Relaxed structures from a DFT study of an O vacancy in a stack of orthorhombic Hf0.5Zr0.5O2 between TiN(111) electrodes with 5.6 more O per nm²

They can include metastable forms and reference structures, such as a clean host or a free molecule. Learned potentials proposed many of the starting structures, and made any amorphous part.

A periodic cell (Hf36N60O161Ti80Zr36, net moment 1.1 μB), relaxed in HSE06:
373
Lattice="15.1531 0 0 0 10.5307 0 -0.4786 1.3889 25.1728" pbc="T T T"
Ti 10.681 2.468 0.026
Ti 10.777 7.775 0.03
Ti 12.264 10.433 0.022
Ti 7.69 2.42 0.079
Ti 1.727 2.507 0.08
Ti 3.23 5.075 0.08
Ti 9.226 5.074 0.053
Ti 12.323 5.193 0.068
Ti 7.713 7.705 0.059
Ti 1.708 7.789 0.086
Ti 3.201 10.327 0.061
Ti 9.243 10.352 0.075
N 12.255 3.447 1.05
N 1.686 0.74 1.128
N 4.721 0.767 1.131
N 10.758 0.756 1.143
N 13.775 0.854 1.085
N 6.204 3.417 1.125
N 0.201 3.45 1.098
N 1.678 6.011 1.119
N 10.781 6.001 1.099
N 4.722 6.052 1.148
N 0.145 8.7 1.085
N 6.215 8.684 1.122
N 12.293 8.701 1.096
N 7.755 0.732 1.173
N 9.193 3.346 1.182
N 3.196 3.396 1.202
N 7.761 6.002 1.155
N 13.787 6.085 1.183
N 9.226 8.616 1.157
N 3.173 8.659 1.198
Ti 13.807 9.594 2.249
Ti 6.271 1.615 2.341
Ti 9.257 1.645 2.304
Ti 0.171 1.668 2.286
Ti 3.186 1.681 2.277
Ti 12.282 1.724 2.26
Ti 1.71 4.327 2.324
Ti 7.684 4.325 2.319
Ti 10.734 4.302 2.273
Ti 13.83 4.312 2.251
Ti 0.16 6.929 2.309
Ti 6.272 6.89 2.329
Ti 9.267 6.909 2.292
Ti 3.227 6.963 2.293
Ti 12.289 6.982 2.288
Ti 4.686 9.466 2.344
Ti 1.726 9.593 2.337
Ti 7.703 9.593 2.334
Ti 10.754 9.576 2.272
Ti 4.71 4.207 2.368
N 10.768 2.527 3.534
N 1.68 2.551 3.533
N 13.795 2.566 3.508
N 0.168 5.183 3.532
N 12.279 5.188 3.522
N 1.671 7.814 3.531
N 10.773 7.793 3.534
N 13.798 7.831 3.522
N 0.167 10.448 3.522
N 12.293 10.459 3.51
N 4.714 2.527 3.571
N 7.727 2.511 3.573
N 6.207 5.137 3.575
N 3.2 5.17 3.558
N 9.223 5.154 3.56
N 4.716 7.796 3.58
N 7.731 7.779 3.57
N 3.2 10.434 3.557
N 6.209 10.401 3.572
N 9.229 10.411 3.559
Ti 1.638 0.8 4.8
Ti 4.684 0.784 4.765
Ti 10.761 0.757 4.78
Ti 13.809 0.785 4.765
Ti 0.132 3.428 4.768
Ti 3.195 3.385 4.843
Ti 9.274 3.395 4.792
Ti 12.297 3.42 4.773
Ti 4.685 6.046 4.758
Ti 7.708 5.987 4.849
Ti 10.752 6.022 4.786
Ti 13.809 6.044 4.787
Ti 1.643 6.065 4.809
Ti 9.273 8.646 4.789
Ti 0.117 8.7 4.769
Ti 3.184 8.651 4.846
Ti 12.301 8.685 4.781
Ti 7.71 0.714 4.86
Ti 6.24 3.373 4.859
Ti 6.235 8.64 4.859
N 0.162 1.698 5.945
N 3.184 1.686 5.925
N 12.281 1.707 5.921
N 1.679 4.335 5.942
N 10.764 4.327 5.9
N 13.782 4.326 5.944
N 0.168 6.97 5.95
N 3.192 6.951 5.932
N 12.277 6.976 5.933
N 1.684 9.603 5.947
N 10.763 9.594 5.894
N 13.784 9.598 5.937
N 6.201 1.606 6.015
N 9.268 1.636 5.96
N 7.765 4.25 6.025
N 4.705 4.287 5.985
N 6.2 6.865 6.004
N 9.26 6.9 5.97
N 7.762 9.517 6.021
N 4.708 9.559 5.975
Ti 1.712 2.589 7.015
Ti 10.78 2.612 6.995
Ti 13.814 2.585 7.021
Ti 0.159 5.203 7.049
Ti 3.193 5.245 7.022
Ti 12.225 5.218 6.984
Ti 1.714 7.851 7.027
Ti 10.772 7.889 7.011
Ti 13.82 7.857 7.027
Ti 0.162 10.469 7.043
Ti 3.218 10.522 7.027
Ti 12.236 10.483 6.978
Ti 4.683 2.503 7.12
Ti 7.755 2.468 7.072
Ti 6.198 5.098 7.11
Ti 9.283 5.166 7.098
Ti 7.743 7.75 7.073
Ti 4.693 7.79 7.109
Ti 6.192 10.364 7.124
Ti 9.281 10.424 7.098
O 10.769 0.86 8.247
O 1.635 0.878 8.315
O 3.181 3.5 8.276
O 12.322 3.505 8.29
O 1.633 6.138 8.322
O 10.755 6.144 8.269
O 3.181 8.78 8.274
O 12.329 8.79 8.273
O 7.54 0.588 8.53
O 13.995 0.777 8.515
O 9.383 3.241 8.511
O -0.035 3.405 8.513
O 4.549 5.892 8.531
O 7.496 5.88 8.506
O 13.998 6.04 8.532
O 6.379 8.501 8.536
O 9.359 8.518 8.521
O -0.044 8.676 8.534
O 4.593 0.646 8.558
O 6.4 3.202 8.558
Hf 0.47 1.762 9.772
Hf 8.018 4.123 9.84
Hf 13.436 4.405 9.768
Hf 0.468 7.023 9.786
Hf 13.454 9.661 9.764
Hf 5.935 1.577 9.92
Hf 5.876 6.779 9.875
Hf 8.011 9.429 9.853
Hf 10.576 1.916 9.98
Hf 3.302 4.559 10.028
Hf 10.57 7.162 10.029
Hf 3.326 9.836 10.026
O 12.07 5.77 10.627
O 12.084 11.068 10.625
O 1.837 3.159 10.659
O 9.247 5.71 10.736
O 1.845 8.43 10.658
O 9.324 11.008 10.72
O 4.643 3.107 10.783
O 11.953 3.245 10.837
O 4.629 8.408 10.796
O 12.006 8.501 10.81
O 1.921 0.616 10.864
O 6.644 5.123 10.883
O 1.902 5.872 10.868
O 7.209 7.816 10.945
O 6.804 10.574 11.028
O 14.472 3.165 11.108
O 14.566 5.801 11.149
O 14.493 8.422 11.135
O 14.58 11.056 11.123
O 4.432 5.935 11.246
O 9.427 8.598 11.192
O 4.474 0.651 11.261
O 9.353 3.255 11.255
Zr 13.008 1.902 12.129
Zr 3.079 2.102 12.094
Zr 10.821 4.678 12.086
Zr 3.08 7.382 12.095
Zr 10.837 10.001 12.054
Zr 0.894 4.546 12.178
Zr 13.026 7.188 12.157
Zr 0.905 9.814 12.165
Zr 8.35 1.647 12.304
O 10.65 6.789 12.269
Zr 5.448 4.332 12.412
Zr 8.455 7.002 12.419
Zr 5.449 9.618 12.46
O 1.647 3.056 13.432
O 6.851 3.096 13.371
O 11.799 3.181 13.383
O 12.371 5.617 13.365
O 2.102 5.842 13.429
O 7.062 5.753 13.398
O 1.641 8.327 13.44
O 6.886 8.386 13.438
O 11.898 8.522 13.402
O 12.27 10.977 13.405
O 2.085 11.105 13.437
O 7.006 11.005 13.499
O 4.304 2.664 13.693
O 9.639 5.185 13.749
O 4.331 7.939 13.683
O 9.609 10.484 13.667
O 14.175 2.433 13.852
O -0.21 5.05 13.915
O 14.183 7.685 13.866
O -0.252 10.342 13.869
O 9.155 2.528 14.023
O 4.695 5.239 14.086
O 9.183 7.836 14.125
O 4.656 10.509 14.102
Hf 10.85 1.591 14.587
Hf 10.919 6.857 14.568
Hf 0.691 1.557 14.702
Hf 5.801 1.619 14.74
Hf 3.013 4.235 14.661
Hf 8.081 4.207 14.683
Hf 13.232 4.166 14.659
Hf 0.7 6.819 14.703
Hf 5.843 6.879 14.721
Hf 2.992 9.495 14.676
Hf 8.088 9.527 14.739
Hf 13.231 9.485 14.684
O 11.843 2.941 15.889
O 12.161 5.582 15.85
O 11.849 8.212 15.891
O 12.152 10.846 15.919
O 1.744 2.937 15.958
O 6.777 2.992 15.972
O 2.063 5.573 15.973
O 7.114 5.612 15.953
O 1.749 8.196 15.97
O 6.792 8.256 15.996
O 2.04 10.836 15.979
O 7.097 10.89 16.008
O 9.812 6.344 16.343
O 14.81 1.023 16.438
O 9.776 1.059 16.36
O 4.113 3.703 16.401
O 9.142 3.717 16.434
O 14.224 3.667 16.436
O 14.831 6.297 16.442
O 14.245 8.941 16.427
O 4.109 8.97 16.407
O 4.745 1.118 16.509
O 4.762 6.391 16.483
O 9.139 9.014 16.491
Zr 13.171 1.936 17.21
Zr 8.173 1.958 17.241
Zr 10.799 4.6 17.159
Zr 8.211 7.211 17.244
Zr 13.189 7.217 17.188
Zr 10.796 9.861 17.226
Zr 3.098 1.973 17.29
Zr 0.697 4.575 17.263
Zr 5.732 4.607 17.259
Zr 3.112 7.226 17.281
Zr 0.693 9.845 17.299
Zr 5.727 9.857 17.272
O 12.165 5.871 18.415
O 11.81 3.237 18.452
O 7.111 5.915 18.511
O 11.832 8.498 18.455
O 12.159 11.145 18.52
O 7.122 11.172 18.538
O 1.741 3.286 18.567
O 6.791 3.287 18.554
O 2.056 5.907 18.562
O 1.756 8.549 18.583
O 6.775 8.546 18.573
O 2.047 11.187 18.573
O 14.231 2.556 18.924
O 9.753 5.213 18.866
O 14.232 7.864 18.918
O 4.126 2.612 19.017
O 9.175 2.565 18.964
O -0.341 5.216 18.964
O 4.693 5.226 18.97
O 9.18 7.842 18.966
O 4.138 7.875 19.005
O -0.33 10.472 19.019
O 4.702 10.493 18.989
O 9.777 10.466 18.964
Hf 13.132 4.288 19.704
Hf 10.862 6.914 19.73
Hf 0.68 1.692 19.816
Hf 5.796 1.689 19.774
Hf 10.821 1.681 19.772
Hf 3.07 4.323 19.845
Hf 8.18 4.312 19.8
Hf 0.669 6.942 19.779
Hf 5.8 6.945 19.769
Hf 13.142 9.535 19.764
Hf 3.11 9.575 19.844
Hf 8.143 9.558 19.806
O 12.119 5.608 20.933
O 11.837 2.992 21.033
O 11.796 8.28 21.014
O 7.066 5.601 21.072
O 7.074 10.876 21.091
O 12.174 10.952 21.134
O 1.708 2.998 21.154
O 6.772 2.997 21.162
O 2.036 5.658 21.17
O 6.791 8.233 21.179
O 1.674 8.279 21.192
O 2.094 10.898 21.17
O 14.205 3.657 21.348
O 9.672 6.269 21.311
O 9.219 3.64 21.445
O 4.689 6.307 21.397
O -0.392 6.368 21.408
O 14.152 8.99 21.425
O 9.704 11.546 21.405
O 4.712 11.587 21.418
O 4.115 3.672 21.547
O 9.189 8.909 21.479
O -0.326 11.572 21.524
O 4.12 8.904 21.555
Zr 8.174 1.951 22.249
Zr 10.793 9.847 22.223
Zr 3.132 1.972 22.256
Zr 13.261 2.092 22.329
Zr 10.818 4.712 22.317
Zr 8.184 7.14 22.279
Zr 3.122 7.154 22.302
Zr 0.583 9.83 22.27
Zr 5.669 4.734 22.415
Zr 0.421 4.751 22.388
Zr 5.66 9.979 22.423
Zr 13.236 7.304 22.545
O 11.69 6.308 23.34
O 14.065 5.538 23.623
O 11.911 8.87 23.646
O 11.867 3.231 23.719
O 7.004 5.879 23.726
O -0.265 3.079 23.833
O 9.577 5.277 23.833
O 4.234 5.713 23.84
O -0.217 8.416 23.81
O 4.238 10.955 23.85
O 7.139 11.053 23.772
O 5.752 3.219 23.886
O 1.472 5.67 23.92
O 5.738 8.496 23.909
O 1.249 10.886 23.928
O 13.345 11.234 23.894
O 8.664 2.826 24.01
O 2.758 2.945 24.005
O 2.746 8.243 23.997
O 8.721 8.159 23.985
O 10.231 10.889 23.977
Ti 13.387 4.014 25.074
Ti -0.371 6.65 25.117
Ti 5.715 6.659 25.14
Ti 13.312 9.143 25.087
Ti -0.308 11.882 25.136
Ti 5.744 11.909 25.135
Ti 4.202 3.998 25.164
Ti 4.18 9.269 25.168
